Relaxed structures: P6/mmm TaB2(10-11) on Pbca PdSe2(001)

8 cells of TaB2(10-11) on 3 of PdSe2(001), with [1-210] along [010]; the film is strained by +1.9% and −4.3% in the plane and +0.9% along its normal. The learned potential PET-MAD placed the film on the substrate, for up to three pairs of terminations. DFT then relaxed up to 6 Å on each side of the interface, with the rest of the substrate held and the rest of the film rigid, and the same atoms of each slab alone.

The interface (96 B, 36 Pd, 72 Se and 48 Ta atoms), relaxed in r2SCAN+rVV10:
252
Lattice="0 5.9009 0 -17.3303 0 0 0 0 48" pbc="T T F"
Se -13.802 2.279 7.053
Se -8.025 2.279 7.053
Se -2.249 2.279 7.053
Se -12.186 5.23 7.054
Se -6.409 5.23 7.054
Se -0.633 5.23 7.054
Pd -14.415 0.036 7.839
Pd -8.638 0.036 7.839
Pd -2.861 0.036 7.839
Pd -11.576 2.988 7.843
Pd -5.799 2.988 7.843
Pd -0.022 2.988 7.843
Se -16.687 0.716 8.498
Se -10.91 0.716 8.498
Se -5.134 0.716 8.498
Se -15.078 3.667 8.499
Se -9.301 3.667 8.499
Se -3.524 3.667 8.499
Se -13.8 0.692 10.865
Se -8.023 0.692 10.865
Se -2.246 0.692 10.865
Se -12.196 3.641 10.866
Se -6.419 3.641 10.866
Se -0.642 3.641 10.866
Pd -11.553 0 11.57
Pd -5.777 0 11.57
Pd 0 0 11.57
Pd -14.442 2.95 11.57
Pd -8.665 2.95 11.57
Pd -2.888 2.95 11.57
Se -16.684 2.25 12.291
Se -10.907 2.25 12.291
Se -5.131 2.25 12.291
Se -15.088 5.2 12.291
Se -9.311 5.2 12.291
Se -3.534 5.2 12.291
Se -13.796 2.25 14.72
Se -8.019 2.25 14.72
Se -2.242 2.25 14.72
Se -12.2 5.2 14.72
Se -6.423 5.2 14.72
Se -0.646 5.2 14.72
Pd -14.442 0 15.442
Pd -8.665 0 15.442
Pd -2.888 0 15.442
Pd -11.553 2.95 15.442
Pd -5.777 2.95 15.442
Pd 0 2.95 15.442
Se -16.684 0.701 16.164
Se -10.907 0.701 16.164
Se -5.131 0.701 16.164
Se -15.088 3.651 16.164
Se -9.311 3.651 16.164
Se -3.534 3.651 16.164
Se -13.796 0.701 18.593
Se -8.019 0.701 18.593
Se -2.242 0.701 18.593
Se -12.2 3.651 18.593
Se -6.423 3.651 18.593
Se -0.646 3.651 18.593
Pd -11.553 0 19.315
Pd -5.777 0 19.315
Pd 0 0 19.315
Pd -14.442 2.95 19.315
Pd -8.665 2.95 19.315
Pd -2.888 2.95 19.315
Se -16.684 2.25 20.036
Se -10.907 2.25 20.036
Se -5.131 2.25 20.036
Se -15.088 5.2 20.036
Se -9.311 5.2 20.036
Se -3.534 5.2 20.036
Se -13.796 2.25 22.465
Se -8.019 2.25 22.465
Se -2.242 2.25 22.465
Se -12.2 5.2 22.465
Se -6.423 5.2 22.465
Se -0.646 5.2 22.465
Pd -14.442 0 23.187
Pd -8.665 0 23.187
Pd -2.888 0 23.187
Pd -11.553 2.95 23.187
Pd -5.777 2.95 23.187
Pd 0 2.95 23.187
Se -16.688 0.696 23.915
Se -10.902 0.68 23.894
Se -5.117 0.71 23.904
Se -15.1 3.639 23.914
Se -9.311 3.635 23.906
Se -3.527 3.644 23.929
Se -12.195 3.102 25.818
Se -8 0.422 26.04
Se -6.784 4.275 26.074
Se -13.579 0.258 26.151
Se -0.62 3.444 26.501
Se -2.137 0.605 26.737
Pd -11.558 5.087 26.997
Pd -17.166 5.668 27.248
Se -3.601 4.724 27.391
Se -16.352 2.047 27.627
Pd -7.681 2.337 27.555
Pd -5.784 5.845 27.65
Se -14.845 4.917 27.712
Se -11.192 1.306 28.009
Se -5.075 2.286 28.12
Pd -13.3 2.73 28.068
Se -9.307 4.205 28.208
Pd -2.135 2.52 28.435
B -14.545 5.496 29.767
B -10.266 1.11 29.886
B -1.528 1.099 29.935
B -14.525 2.564 29.929
B -6.036 2.579 29.877
B -10.341 4.041 29.942
B -1.507 4.034 29.917
B -5.954 5.55 29.887
Ta -4.031 4.112 30.225
Ta -12.683 1.089 30.344
Ta -4.067 1.097 30.31
Ta -16.974 2.539 30.269
Ta -17.029 5.509 30.29
Ta -8.381 5.542 30.324
B -15.127 1.063 30.421
Ta -8.386 2.576 30.36
Ta -12.694 4.055 30.384
B -2.145 5.522 30.384
B -6.539 1.096 30.545
B -15.136 4.04 30.483
B -6.507 4.075 30.475
B -10.822 2.572 30.605
B -2.109 2.575 30.615
B -10.846 5.527 30.573
B -16.262 1.081 31.959
B -7.604 1.108 32.025
B -11.947 2.57 32.019
B -3.291 2.585 31.961
B -16.268 4.043 31.964
B -7.604 4.056 31.991
B -11.937 5.525 32.044
B -3.271 5.519 31.969
Ta -1.407 1.101 32.338
Ta -14.42 2.563 32.35
Ta -5.726 2.587 32.329
Ta -1.394 4.039 32.336
Ta -10.061 1.099 32.386
Ta -10.074 4.056 32.358
Ta -14.402 5.519 32.378
Ta -5.75 5.523 32.366
B -12.52 1.099 32.711
B -3.848 1.1 32.669
B -16.842 2.563 32.67
B -8.176 2.584 32.712
B -12.525 4.044 32.724
B -3.854 4.054 32.656
B -16.852 5.518 32.675
B -8.186 5.525 32.699
B -13.665 1.097 34.104
B -4.989 1.103 34.077
B -9.318 2.578 34.099
B -0.67 2.571 34.075
B -13.665 4.04 34.094
B -4.993 4.045 34.084
B -9.322 5.521 34.101
B -0.664 5.521 34.087
Ta -16.119 1.099 34.436
Ta -3.118 2.57 34.439
Ta -16.117 4.045 34.431
Ta -7.431 4.054 34.447
Ta -3.096 5.517 34.438
Ta -7.427 1.102 34.459
Ta -11.765 2.574 34.454
Ta -11.778 5.525 34.471
B -9.889 1.097 34.788
B -1.224 1.097 34.788
B -14.221 2.572 34.788
B -5.556 2.572 34.788
B -9.889 4.047 34.788
B -1.224 4.047 34.788
B -14.221 5.522 34.788
B -5.556 5.522 34.788
B -11.024 1.097 36.184
B -2.359 1.097 36.184
B -15.357 2.572 36.184
B -6.692 2.572 36.184
B -11.024 4.047 36.184
B -2.359 4.047 36.184
B -15.357 5.522 36.184
B -6.692 5.522 36.184
Ta -13.46 1.097 36.534
Ta -4.795 1.097 36.534
Ta -9.128 2.572 36.534
Ta -0.463 2.572 36.534
Ta -13.46 4.047 36.534
Ta -4.795 4.047 36.534
Ta -9.128 5.522 36.534
Ta -0.463 5.522 36.534
B -15.908 1.097 36.883
B -7.243 1.097 36.883
B -11.576 2.572 36.883
B -2.91 2.572 36.883
B -15.908 4.047 36.883
B -7.243 4.047 36.883
B -11.576 5.523 36.883
B -2.91 5.523 36.883
B -17.051 1.097 38.27
B -8.386 1.097 38.27
B -12.719 2.572 38.27
B -4.053 2.572 38.27
B -17.051 4.047 38.27
B -8.386 4.047 38.27
B -12.719 5.523 38.27
B -4.053 5.523 38.27
Ta -10.823 1.097 38.617
Ta -2.158 1.097 38.617
Ta -15.156 2.572 38.617
Ta -6.491 2.572 38.617
Ta -10.823 4.048 38.617
Ta -2.158 4.048 38.617
Ta -15.156 5.523 38.617
Ta -6.491 5.523 38.617
B -13.307 1.097 38.961
B -4.642 1.097 38.961
B -8.975 2.573 38.961
B -0.31 2.573 38.961
B -13.307 4.048 38.961
B -4.642 4.048 38.961
B -8.975 5.523 38.961
B -0.31 5.523 38.961
Ta -16.858 1.099 40.609
B -14.411 1.099 40.61
Ta -8.192 1.099 40.609
B -5.746 1.099 40.61
Ta -12.525 2.574 40.609
B -10.079 2.575 40.61
Ta -3.86 2.574 40.609
B -1.413 2.575 40.61
Ta -16.858 4.049 40.609
B -14.411 4.05 40.61
Ta -8.192 4.049 40.609
B -5.746 4.05 40.61
Ta -12.525 5.524 40.609
B -10.079 5.525 40.61
Ta -3.86 5.524 40.609
B -1.413 5.525 40.61
B -10.735 1.098 41.025
B -2.07 1.098 41.025
B -15.067 2.573 41.025
B -6.402 2.573 41.025
B -10.735 4.048 41.025
B -2.07 4.048 41.025
B -15.067 5.523 41.025
B -6.402 5.523 41.025

The strained slab of P6/mmm TaB2(10-11) alone (96 B and 48 Ta atoms), relaxed in r2SCAN+rVV10:
144
Lattice="0 5.9009 0 -17.3303 0 0 0 0 25.6" pbc="T T F"
B -10.112 1.062 7.239
B -1.447 1.062 7.239
B -14.445 2.538 7.239
B -5.78 2.538 7.239
B -10.112 4.013 7.239
B -1.447 4.013 7.239
B -14.445 5.488 7.238
B -5.78 5.488 7.239
B -15.107 1.062 7.564
B -6.441 1.062 7.565
B -10.774 2.538 7.566
B -2.109 2.538 7.566
B -15.107 4.013 7.565
B -6.441 4.013 7.565
B -10.774 5.488 7.565
B -2.109 5.488 7.564
Ta -12.641 1.062 7.671
Ta -3.975 1.062 7.671
Ta -16.973 2.538 7.671
Ta -8.308 2.538 7.671
Ta -12.641 4.013 7.671
Ta -3.975 4.013 7.671
Ta -16.973 5.488 7.671
Ta -8.308 5.488 7.671
B -16.211 1.062 9.327
B -7.546 1.062 9.327
B -11.878 2.538 9.327
B -3.213 2.538 9.327
B -16.211 4.013 9.327
B -7.546 4.013 9.327
B -11.878 5.488 9.327
B -3.213 5.488 9.327
Ta -10.034 1.062 9.664
Ta -1.369 1.062 9.664
Ta -14.367 2.537 9.664
Ta -5.701 2.537 9.664
Ta -10.034 4.013 9.664
Ta -1.369 4.013 9.664
Ta -14.366 5.488 9.664
Ta -5.701 5.488 9.664
B -12.481 1.062 9.997
B -3.816 1.062 9.997
B -16.813 2.538 9.997
B -8.148 2.538 9.997
B -12.481 4.013 9.997
B -3.816 4.013 9.997
B -16.813 5.488 9.997
B -8.148 5.488 9.997
B -13.638 1.062 11.4
B -4.973 1.062 11.4
B -9.306 2.538 11.4
B -0.641 2.538 11.4
B -13.638 4.013 11.4
B -4.973 4.013 11.4
B -9.306 5.488 11.4
B -0.641 5.488 11.4
Ta -16.092 1.062 11.757
Ta -7.426 1.062 11.757
Ta -11.759 2.537 11.757
Ta -3.094 2.538 11.757
Ta -16.092 4.013 11.757
Ta -7.426 4.013 11.757
Ta -11.759 5.488 11.757
Ta -3.094 5.488 11.757
B -9.866 1.062 12.102
B -1.2 1.062 12.102
B -14.198 2.538 12.102
B -5.533 2.538 12.102
B -9.866 4.013 12.102
B -1.2 4.013 12.102
B -14.198 5.488 12.102
B -5.533 5.488 12.102
B -11.001 1.062 13.499
B -2.336 1.062 13.499
B -15.334 2.538 13.499
B -6.669 2.538 13.499
B -11.001 4.013 13.499
B -2.336 4.013 13.499
B -15.334 5.488 13.499
B -6.669 5.488 13.499
Ta -13.437 1.062 13.848
Ta -4.772 1.062 13.848
Ta -9.104 2.538 13.848
Ta -0.439 2.538 13.848
Ta -13.437 4.013 13.848
Ta -4.772 4.013 13.848
Ta -9.104 5.488 13.848
Ta -0.439 5.488 13.848
B -15.885 1.062 14.197
B -7.22 1.062 14.197
B -11.553 2.538 14.197
B -2.887 2.538 14.197
B -15.885 4.013 14.197
B -7.22 4.013 14.197
B -11.553 5.488 14.197
B -2.887 5.488 14.197
B -17.028 1.062 15.585
B -8.363 1.062 15.585
B -12.695 2.538 15.585
B -4.03 2.538 15.585
B -17.028 4.013 15.585
B -8.363 4.013 15.585
B -12.695 5.488 15.585
B -4.03 5.488 15.585
Ta -10.8 1.063 15.931
Ta -2.135 1.063 15.931
Ta -15.133 2.538 15.931
Ta -6.468 2.538 15.931
Ta -10.8 4.013 15.931
Ta -2.135 4.013 15.931
Ta -15.133 5.489 15.931
Ta -6.468 5.489 15.931
B -13.284 1.063 16.275
B -4.619 1.063 16.275
B -8.951 2.538 16.275
B -0.286 2.538 16.275
B -13.284 4.013 16.275
B -4.619 4.013 16.275
B -8.951 5.489 16.275
B -0.286 5.489 16.275
Ta -16.834 1.064 17.923
B -14.388 1.065 17.924
Ta -8.169 1.064 17.923
B -5.723 1.065 17.924
Ta -12.502 2.539 17.923
B -10.056 2.54 17.924
Ta -3.837 2.539 17.923
B -1.39 2.54 17.924
Ta -16.834 4.015 17.923
B -14.388 4.015 17.924
Ta -8.169 4.015 17.923
B -5.723 4.015 17.924
Ta -12.502 5.49 17.923
B -10.056 5.491 17.924
Ta -3.837 5.49 17.923
B -1.39 5.491 17.924
B -10.712 1.063 18.34
B -2.046 1.063 18.34
B -15.044 2.538 18.34
B -6.379 2.538 18.34
B -10.712 4.014 18.34
B -2.046 4.014 18.34
B -15.044 5.489 18.34
B -6.379 5.489 18.34
